Relaxed surfaces of MnFeOs3 (Cmcm)

Miller indices refer to the conventional cell with roughly a = 2.7 Å, b = 23.1 Å, c = 4.3 Å. A slab's termination, or an adsorbate's site, needn't be the most stable one. Unless it was free, the lattice is the bulk crystal's, which may come from another functional.

A (001) slab (8 Fe, 8 Mn and 24 Os atoms), relaxed in r2SCAN:
40
Lattice="5.4272 0 0 -1.2806 11.4227 0 0 0 20.8012" pbc="T T F"
Mn 1.449 9.838 7.004
Mn 4.163 9.838 7.004
Fe 1.359 5.292 7.088
Fe 4.073 5.292 7.088
Os 1.366 0.769 7.305
Os 4.079 0.769 7.305
Os 0.029 3.013 7.284
Os 2.742 3.013 7.284
Os 0.021 7.479 7.275
Os 2.735 7.479 7.275
Mn 0.007 1.544 9.346
Mn 2.721 1.544 9.346
Os 1.409 3.89 9.311
Os 4.122 3.89 9.311
Fe -0.011 6.047 9.336
Fe 2.702 6.047 9.336
Os 1.408 8.356 9.326
Os 4.121 8.356 9.326
Os 0.074 10.668 9.332
Os 2.788 10.668 9.332
Os 1.359 0.755 11.469
Os 4.073 0.755 11.469
Os 0.025 3.067 11.475
Os 2.739 3.067 11.475
Fe 1.444 5.376 11.466
Fe 4.158 5.376 11.466
Os 0.024 7.532 11.491
Os 2.738 7.532 11.491
Mn 1.426 9.878 11.455
Mn 4.139 9.878 11.455
Os 1.412 3.943 13.527
Os 4.125 3.943 13.527
Os 1.404 8.409 13.518
Os 4.118 8.409 13.518
Os 0.067 10.654 13.496
Os 2.781 10.654 13.496
Fe 0.074 6.131 13.713
Fe 2.787 6.131 13.713
Mn -0.016 1.585 13.798
Mn 2.698 1.585 13.798

A (001) slab with N added as an adsorbate (16 Fe, 16 Mn, 1 N and 48 Os atoms, net moment 0.6 μB), relaxed in r2SCAN with the first 40 atoms held:
81
Lattice="10.8545 0 0 -1.2806 11.4227 0 0 0 20.8012" pbc="T T F"
Fe 1.359 5.292 5.838
Fe 4.073 5.292 5.838
Fe 6.786 5.292 5.838
Fe 9.5 5.292 5.838
Mn 1.449 9.838 5.754
Mn 4.163 9.838 5.754
Mn 6.876 9.838 5.754
Mn 9.59 9.838 5.754
Os 0.029 3.013 6.034
Os 2.742 3.013 6.034
Os 5.456 3.013 6.034
Os 8.169 3.013 6.034
Os 0.021 7.479 6.025
Os 2.735 7.479 6.025
Os 5.449 7.479 6.025
Os 8.162 7.479 6.025
Os 1.366 0.769 6.055
Os 4.079 0.769 6.055
Os 6.793 0.769 6.055
Os 9.507 0.769 6.055
Mn 0.007 1.544 8.096
Mn 2.721 1.544 8.096
Mn 5.435 1.544 8.096
Mn 8.148 1.544 8.096
Os 1.409 3.89 8.061
Os 4.122 3.89 8.061
Os 6.836 3.89 8.061
Os 9.55 3.89 8.061
Fe -0.011 6.047 8.086
Fe 2.702 6.047 8.086
Fe 5.416 6.047 8.086
Fe 8.13 6.047 8.086
Os 1.408 8.356 8.076
Os 4.121 8.356 8.076
Os 6.835 8.356 8.076
Os 9.548 8.356 8.076
Os 0.074 10.668 8.082
Os 2.788 10.668 8.082
Os 5.501 10.668 8.082
Os 8.215 10.668 8.082
Os 4.079 0.745 10.214
Os 6.78 0.744 10.214
Os 1.355 0.754 10.225
Os 9.507 0.753 10.224
Os 0.021 3.08 10.188
Os 2.725 3.068 10.233
Os 5.452 3.062 10.232
Os 8.168 3.066 10.234
Fe 9.598 5.349 10.25
Fe 1.416 5.358 10.247
Fe 4.145 5.371 10.232
Fe 6.877 5.371 10.238
Os 0.026 7.535 10.225
Os 2.734 7.524 10.239
Os 5.45 7.523 10.24
Os 8.164 7.521 10.241
Mn 1.422 9.879 10.205
Mn 4.138 9.871 10.206
Mn 6.856 9.872 10.211
Mn 9.564 9.876 10.203
Os 0.061 10.64 12.244
Os 2.78 10.637 12.243
Os 5.487 10.637 12.244
Os 8.201 10.641 12.245
Os 4.122 3.936 12.282
Os 6.832 3.938 12.283
Os 1.402 8.398 12.265
Os 4.114 8.397 12.268
Os 6.825 8.398 12.268
Os 9.537 8.394 12.264
Os 1.48 3.945 12.355
Os 9.479 3.948 12.356
Mn -0.019 1.529 12.549
Mn 2.74 1.535 12.511
Mn 8.104 1.544 12.505
Mn 5.419 1.577 12.546
Fe 2.798 6.14 12.472
Fe 5.498 6.121 12.463
Fe 8.198 6.134 12.498
Fe 0.052 6.185 12.482
N 0.069 3.238 13.423

A (001) slab with O added as an adsorbate (16 Fe, 16 Mn, 1 O and 48 Os atoms, net moment 0.2 μB), relaxed in r2SCAN with the first 40 atoms held:
81
Lattice="10.8545 0 0 -1.2806 11.4227 0 0 0 20.8012" pbc="T T F"
Fe 1.359 5.292 5.838
Fe 4.073 5.292 5.838
Fe 6.786 5.292 5.838
Fe 9.5 5.292 5.838
Mn 1.449 9.838 5.754
Mn 4.163 9.838 5.754
Mn 6.876 9.838 5.754
Mn 9.59 9.838 5.754
Os 0.029 3.013 6.034
Os 2.742 3.013 6.034
Os 5.456 3.013 6.034
Os 8.169 3.013 6.034
Os 0.021 7.479 6.025
Os 2.735 7.479 6.025
Os 5.449 7.479 6.025
Os 8.162 7.479 6.025
Os 1.366 0.769 6.055
Os 4.079 0.769 6.055
Os 6.793 0.769 6.055
Os 9.507 0.769 6.055
Mn 0.007 1.544 8.096
Mn 2.721 1.544 8.096
Mn 5.435 1.544 8.096
Mn 8.148 1.544 8.096
Os 1.409 3.89 8.061
Os 4.122 3.89 8.061
Os 6.836 3.89 8.061
Os 9.55 3.89 8.061
Fe -0.011 6.047 8.086
Fe 2.702 6.047 8.086
Fe 5.416 6.047 8.086
Fe 8.13 6.047 8.086
Os 1.408 8.356 8.076
Os 4.121 8.356 8.076
Os 6.835 8.356 8.076
Os 9.548 8.356 8.076
Os 0.074 10.668 8.082
Os 2.788 10.668 8.082
Os 5.501 10.668 8.082
Os 8.215 10.668 8.082
Os 4.073 0.736 10.182
Os 1.366 0.759 10.231
Os 6.781 0.756 10.226
Os 9.5 0.752 10.221
Os 0.02 3.068 10.225
Os 2.739 3.059 10.228
Os 5.453 3.064 10.227
Os 8.168 3.069 10.225
Fe 1.443 5.376 10.22
Fe 4.151 5.38 10.217
Fe 6.869 5.377 10.212
Fe 9.586 5.376 10.215
Os 0.028 7.534 10.239
Os 2.739 7.535 10.235
Os 5.45 7.536 10.238
Os 8.167 7.531 10.236
Mn 1.439 9.89 10.227
Mn 4.124 9.889 10.227
Mn 6.848 9.879 10.205
Mn 9.571 9.882 10.205
Os 0.024 10.644 12.236
Os 5.536 10.641 12.235
Os 8.207 10.641 12.241
Os 1.413 3.942 12.271
Os 6.84 3.948 12.274
Os 9.552 3.942 12.278
Os 4.13 3.978 12.26
Os 1.405 8.418 12.267
Os 4.116 8.417 12.269
Os 6.832 8.388 12.265
Os 9.547 8.39 12.265
Os 2.781 10.625 12.344
Mn -0.017 1.581 12.535
Mn 8.125 1.584 12.54
Fe 0.07 6.123 12.465
Fe 2.777 6.141 12.453
Fe 5.508 6.135 12.471
Fe 8.216 6.124 12.466
Mn 2.672 1.613 12.582
Mn 5.434 1.616 12.575
O 4.051 0.73 13.574

A (001) slab with O added as an adsorbate (16 Fe, 16 Mn, 1 O and 48 Os atoms, net moment 0.4 μB), relaxed in r2SCAN with the first 40 atoms held:
81
Lattice="10.8545 0 0 -1.2806 11.4227 0 0 0 20.8012" pbc="T T F"
Fe 1.359 5.292 5.838
Fe 4.073 5.292 5.838
Fe 6.786 5.292 5.838
Fe 9.5 5.292 5.838
Mn 1.449 9.838 5.754
Mn 4.163 9.838 5.754
Mn 6.876 9.838 5.754
Mn 9.59 9.838 5.754
Os 0.029 3.013 6.034
Os 2.742 3.013 6.034
Os 5.456 3.013 6.034
Os 8.169 3.013 6.034
Os 0.021 7.479 6.025
Os 2.735 7.479 6.025
Os 5.449 7.479 6.025
Os 8.162 7.479 6.025
Os 1.366 0.769 6.055
Os 4.079 0.769 6.055
Os 6.793 0.769 6.055
Os 9.507 0.769 6.055
Mn 0.007 1.544 8.096
Mn 2.721 1.544 8.096
Mn 5.435 1.544 8.096
Mn 8.148 1.544 8.096
Os 1.409 3.89 8.061
Os 4.122 3.89 8.061
Os 6.836 3.89 8.061
Os 9.55 3.89 8.061
Fe -0.011 6.047 8.086
Fe 2.702 6.047 8.086
Fe 5.416 6.047 8.086
Fe 8.13 6.047 8.086
Os 1.408 8.356 8.076
Os 4.121 8.356 8.076
Os 6.835 8.356 8.076
Os 9.548 8.356 8.076
Os 0.074 10.668 8.082
Os 2.788 10.668 8.082
Os 5.501 10.668 8.082
Os 8.215 10.668 8.082
Os 4.074 0.746 10.217
Os 6.797 0.749 10.234
Os 1.348 0.751 10.234
Os 9.499 0.753 10.207
Os 0.017 3.077 10.23
Os 2.742 3.059 10.217
Os 5.453 3.06 10.219
Os 8.177 3.083 10.236
Fe 1.443 5.378 10.206
Fe 4.155 5.378 10.216
Fe 6.871 5.375 10.218
Fe 9.595 5.364 10.224
Os 0.023 7.53 10.234
Os 2.736 7.533 10.24
Os 5.45 7.529 10.24
Os 8.164 7.527 10.233
Mn 1.419 9.877 10.211
Mn 4.145 9.878 10.21
Mn 6.858 9.877 10.209
Mn 9.562 9.881 10.208
Os 0.063 10.635 12.249
Os 2.777 10.645 12.245
Os 5.496 10.635 12.248
Os 8.207 10.62 12.23
Os 1.462 3.948 12.256
Os 4.123 3.946 12.27
Os 6.779 3.95 12.26
Os 1.398 8.396 12.267
Os 4.112 8.402 12.27
Os 6.829 8.39 12.265
Os 9.544 8.393 12.26
Os 9.582 3.933 12.371
Fe 0.048 6.094 12.421
Fe 8.23 6.09 12.424
Mn 2.702 1.569 12.53
Mn 5.414 1.57 12.53
Fe 2.793 6.134 12.47
Fe 5.498 6.137 12.466
Mn 0.006 1.535 12.593
Mn 8.11 1.56 12.566
O 9.473 2.411 13.612

A (001) slab (16 Fe, 16 Mn and 48 Os atoms), relaxed in r2SCAN with the first 40 atoms held:
80
Lattice="10.8545 0 0 -1.2806 11.4227 0 0 0 20.8012" pbc="T T F"
Fe 1.359 5.292 5.838
Fe 4.073 5.292 5.838
Fe 6.786 5.292 5.838
Fe 9.5 5.292 5.838
Mn 1.449 9.838 5.754
Mn 4.163 9.838 5.754
Mn 6.876 9.838 5.754
Mn 9.59 9.838 5.754
Os 0.029 3.013 6.034
Os 2.742 3.013 6.034
Os 5.456 3.013 6.034
Os 8.169 3.013 6.034
Os 0.021 7.479 6.025
Os 2.735 7.479 6.025
Os 5.449 7.479 6.025
Os 8.162 7.479 6.025
Os 1.366 0.769 6.055
Os 4.079 0.769 6.055
Os 6.793 0.769 6.055
Os 9.507 0.769 6.055
Mn 0.007 1.544 8.096
Mn 2.721 1.544 8.096
Mn 5.435 1.544 8.096
Mn 8.148 1.544 8.096
Os 1.409 3.89 8.061
Os 4.122 3.89 8.061
Os 6.836 3.89 8.061
Os 9.55 3.89 8.061
Fe -0.011 6.047 8.086
Fe 2.702 6.047 8.086
Fe 5.416 6.047 8.086
Fe 8.13 6.047 8.086
Os 1.408 8.356 8.076
Os 4.121 8.356 8.076
Os 6.835 8.356 8.076
Os 9.548 8.356 8.076
Os 0.074 10.668 8.082
Os 2.788 10.668 8.082
Os 5.501 10.668 8.082
Os 8.215 10.668 8.082
Os 1.359 0.751 10.217
Os 4.072 0.752 10.218
Os 6.785 0.751 10.217
Os 9.499 0.751 10.217
Os 0.026 3.064 10.227
Os 2.74 3.064 10.227
Os 5.453 3.064 10.227
Os 8.167 3.064 10.227
Fe 1.444 5.372 10.221
Fe 4.158 5.372 10.221
Fe 6.871 5.372 10.222
Fe 9.585 5.372 10.221
Os 0.023 7.529 10.243
Os 2.737 7.529 10.243
Os 5.45 7.529 10.243
Os 8.164 7.528 10.243
Mn 1.425 9.875 10.207
Mn 4.138 9.875 10.207
Mn 6.851 9.875 10.207
Mn 9.566 9.875 10.207
Os 0.065 10.652 12.245
Os 2.779 10.652 12.245
Os 5.493 10.652 12.245
Os 8.206 10.652 12.245
Os 1.411 3.944 12.28
Os 4.125 3.945 12.28
Os 6.838 3.944 12.28
Os 9.552 3.944 12.28
Os 1.403 8.409 12.271
Os 4.117 8.409 12.271
Os 6.83 8.408 12.271
Os 9.544 8.408 12.271
Mn -0.017 1.583 12.55
Mn 2.697 1.583 12.548
Mn 5.409 1.583 12.548
Mn 8.124 1.583 12.55
Fe 0.077 6.131 12.47
Fe 2.791 6.131 12.469
Fe 5.504 6.13 12.47
Fe 8.218 6.13 12.471
